Relaxed structures: Pm-3m FeNi3(110) on Pm-3m BaSnO3(110)

3 cells of FeNi3(110) on 2 of BaSnO3(110), with [1-11] along [1-10]; the film is strained by −3.9% and −3.9% in the plane and +4.3% along its normal. The learned potential PET-MAD placed the film on the substrate, for up to three pairs of terminations. DFT then relaxed up to 6 Å on each side of the interface, with the rest of the substrate held and the rest of the film rigid, and the same atoms of each slab alone.

The interface (14 Ba, 15 Fe, 45 Ni, 42 O and 14 Sn atoms), relaxed in r2SCAN+rVV10:
130
Lattice="0 5.8312 0 -8.2465 0 0 0 0 48" pbc="T T F"
O -6.184 4.471 7.298
O -2.061 4.471 7.298
Ba -8.245 5.684 8.307
Ba -4.122 5.684 8.307
O -8.245 2.621 8.45
O -4.122 2.621 8.45
Sn -6.183 2.974 8.548
Sn -2.06 2.974 8.548
O -6.185 1.304 9.746
O -2.061 1.304 9.746
O -6.188 4.23 10.119
O -2.065 4.23 10.119
O -4.124 0.017 11.378
O -0.001 0.017 11.378
Ba -4.126 2.889 11.428
Ba -0.003 2.889 11.428
Sn -6.185 5.826 11.382
Sn -2.062 5.826 11.382
O -6.185 1.458 12.851
O -2.062 1.458 12.851
O -6.185 4.373 12.851
O -2.062 4.373 12.851
Ba -4.123 0 14.308
Ba 0 0 14.308
Sn -6.185 2.916 14.308
O -4.123 2.916 14.308
Sn -2.062 2.916 14.308
O 0 2.916 14.308
O -6.185 1.458 15.766
O -2.062 1.458 15.766
O -6.185 4.373 15.766
O -2.062 4.373 15.766
Sn -6.185 0 17.224
O -4.123 0 17.224
Sn -2.062 0 17.224
O 0 0 17.224
Ba -4.123 2.916 17.224
Ba 0 2.916 17.224
O -6.185 1.458 18.682
O -2.062 1.458 18.682
O -6.185 4.373 18.682
O -2.062 4.373 18.682
Ba -4.123 0 20.14
Ba 0 0 20.14
Sn -6.185 2.916 20.14
O -4.123 2.916 20.14
Sn -2.062 2.916 20.14
O 0 2.916 20.14
O -6.185 1.458 21.598
O -2.062 1.458 21.598
O -6.185 4.373 21.598
O -2.062 4.373 21.598
Ba -4.124 2.907 22.999
O -4.113 5.807 22.998
Sn -2.072 0 23.062
O -0.002 0.032 23.078
Ba -8.242 2.917 23.058
Sn -6.164 5.83 23.058
O -6.157 4.353 24.477
O -2.072 4.364 24.515
O -6.079 1.411 24.558
O -2.166 1.433 24.564
O -0.002 2.832 25.921
Ba -8.205 5.812 25.883
Ba -4.084 5.725 26.001
Sn -6.189 2.919 26.054
Sn -2.031 2.911 26.06
O -6.25 5.444 27.574
O -1.879 5.747 27.635
O -4.381 1.714 27.717
Ni -5.38 0.73 28.986
Ni -2.461 4.523 29.002
Fe -1.197 0.726 29.118
Fe -3.885 2.654 29.14
Fe -6.663 4.559 29.091
Ni -8.045 2.63 29.183
Ni -4.602 4.595 30.349
Ni -7.35 0.684 30.403
Ni -3.25 0.678 30.398
Ni -5.963 2.632 30.396
Ni -1.867 2.65 30.398
Ni -0.459 4.587 30.395
Fe -5.293 0.691 31.642
Fe -8.033 2.634 31.645
Fe -2.542 4.582 31.626
Ni -1.171 0.699 31.662
Ni -3.913 2.645 31.672
Ni -6.651 4.57 31.664
Ni -0.478 4.58 32.946
Ni -7.347 0.691 32.952
Ni -3.227 0.696 32.951
Ni -5.97 2.634 32.959
Ni -1.851 2.641 32.956
Ni -4.599 4.58 32.953
Ni -5.287 0.691 34.226
Fe -1.163 0.694 34.225
Ni -8.036 2.636 34.225
Fe -3.911 2.637 34.229
Fe -6.662 4.581 34.224
Ni -2.538 4.582 34.221
Ni -7.348 0.693 35.503
Ni -3.225 0.693 35.503
Ni -5.973 2.637 35.503
Ni -1.85 2.637 35.503
Ni -4.599 4.581 35.503
Ni -0.476 4.581 35.503
Fe -5.286 0.693 36.796
Ni -1.163 0.693 36.796
Fe -8.035 2.637 36.796
Ni -3.912 2.637 36.796
Ni -6.661 4.581 36.796
Fe -2.537 4.581 36.796
Ni -7.348 0.693 38.089
Ni -3.225 0.693 38.089
Ni -5.973 2.637 38.089
Ni -1.85 2.637 38.089
Ni -4.599 4.581 38.089
Ni -0.476 4.581 38.089
Ni -5.286 0.693 39.381
Fe -1.163 0.693 39.381
Ni -8.035 2.637 39.381
Fe -3.912 2.637 39.381
Fe -6.661 4.581 39.381
Ni -2.537 4.581 39.381
Ni -7.348 0.693 40.674
Ni -3.225 0.693 40.674
Ni -5.973 2.637 40.674
Ni -1.85 2.637 40.674
Ni -4.599 4.581 40.674
Ni -0.476 4.581 40.674

The strained slab of Pm-3m FeNi3(110) alone (15 Fe and 45 Ni atoms), relaxed in r2SCAN+rVV10:
60
Lattice="0 5.8312 0 -8.2465 0 0 0 0 25.6" pbc="T T F"
Ni -5.285 0.689 7.093
Fe -1.161 0.689 7.054
Ni -8.033 2.633 7.093
Fe -3.91 2.633 7.054
Fe -6.659 4.576 7.054
Ni -2.536 4.577 7.093
Ni -7.348 0.686 8.268
Ni -3.221 0.693 8.267
Ni -5.97 2.636 8.267
Ni -1.851 2.63 8.268
Ni -4.599 4.573 8.268
Ni -0.472 4.58 8.267
Fe -5.285 0.689 9.583
Ni -1.161 0.689 9.572
Fe -8.033 2.633 9.583
Ni -3.91 2.633 9.572
Ni -6.659 4.577 9.572
Fe -2.536 4.577 9.583
Ni -7.348 0.687 10.87
Ni -3.221 0.692 10.87
Ni -5.97 2.635 10.87
Ni -1.85 2.631 10.87
Ni -4.599 4.575 10.87
Ni -0.472 4.579 10.87
Ni -5.284 0.69 12.16
Fe -1.161 0.69 12.163
Ni -8.033 2.633 12.16
Fe -3.91 2.633 12.163
Fe -6.659 4.577 12.163
Ni -2.536 4.577 12.16
Ni -7.346 0.69 13.446
Ni -3.223 0.69 13.446
Ni -5.972 2.633 13.446
Ni -1.848 2.633 13.446
Ni -4.597 4.577 13.446
Ni -0.474 4.577 13.446
Fe -5.284 0.69 14.739
Ni -1.161 0.69 14.739
Fe -8.033 2.633 14.739
Ni -3.91 2.633 14.739
Ni -6.659 4.577 14.739
Fe -2.536 4.577 14.739
Ni -7.346 0.69 16.032
Ni -3.223 0.69 16.032
Ni -5.972 2.633 16.032
Ni -1.848 2.633 16.032
Ni -4.597 4.577 16.032
Ni -0.474 4.577 16.032
Ni -5.284 0.69 17.325
Fe -1.161 0.69 17.325
Ni -8.033 2.633 17.325
Fe -3.91 2.633 17.325
Fe -6.659 4.577 17.325
Ni -2.536 4.577 17.325
Ni -7.346 0.69 18.617
Ni -3.223 0.69 18.617
Ni -5.972 2.633 18.617
Ni -1.848 2.633 18.617
Ni -4.597 4.577 18.617
Ni -0.474 4.577 18.617

The strained slab of Pm-3m FeNi3(110) alone (15 Fe and 45 Ni atoms), relaxed in r2SCAN+rVV10:
60
Lattice="0 5.8312 0 -8.2465 0 0 0 0 25.6" pbc="T T F"
Ni -5.833 0.35 7.086
Ni -1.708 0.351 7.086
Ni -4.457 2.295 7.086
Ni -0.335 2.293 7.086
Ni -7.206 4.239 7.086
Ni -3.084 4.237 7.086
Ni -7.894 0.35 8.294
Fe -3.771 0.35 8.265
Fe -6.519 2.294 8.265
Ni -2.396 2.294 8.294
Ni -5.145 4.237 8.294
Fe -1.022 4.238 8.265
Ni -1.711 0.348 9.598
Ni -5.831 0.352 9.598
Ni -4.46 2.291 9.598
Ni -0.333 2.296 9.598
Ni -7.208 4.235 9.598
Ni -3.082 4.24 9.598
Fe -7.895 0.349 10.863
Ni -3.771 0.349 10.876
Ni -6.52 2.293 10.876
Fe -2.397 2.293 10.863
Fe -5.146 4.237 10.863
Ni -1.022 4.237 10.876
Ni -5.835 0.348 12.161
Ni -1.709 0.35 12.161
Ni -4.458 2.294 12.161
Ni -0.337 2.292 12.161
Ni -7.206 4.238 12.161
Ni -3.086 4.235 12.161
Ni -7.895 0.349 13.446
Fe -3.772 0.349 13.446
Fe -6.521 2.292 13.446
Ni -2.398 2.292 13.446
Ni -5.146 4.236 13.446
Fe -1.023 4.236 13.446
Ni -5.834 0.349 14.739
Ni -1.71 0.349 14.739
Ni -4.459 2.292 14.739
Ni -0.336 2.292 14.739
Ni -7.208 4.236 14.739
Ni -3.085 4.236 14.739
Fe -7.895 0.349 16.032
Ni -3.772 0.349 16.032
Ni -6.521 2.292 16.032
Fe -2.398 2.292 16.032
Fe -5.146 4.236 16.032
Ni -1.023 4.236 16.032
Ni -5.834 0.349 17.325
Ni -1.71 0.349 17.325
Ni -4.459 2.292 17.325
Ni -0.336 2.292 17.325
Ni -7.208 4.236 17.325
Ni -3.085 4.236 17.325
Ni -7.895 0.349 18.617
Fe -3.772 0.349 18.617
Fe -6.521 2.292 18.617
Ni -2.398 2.292 18.617
Ni -5.146 4.236 18.617
Fe -1.023 4.236 18.617
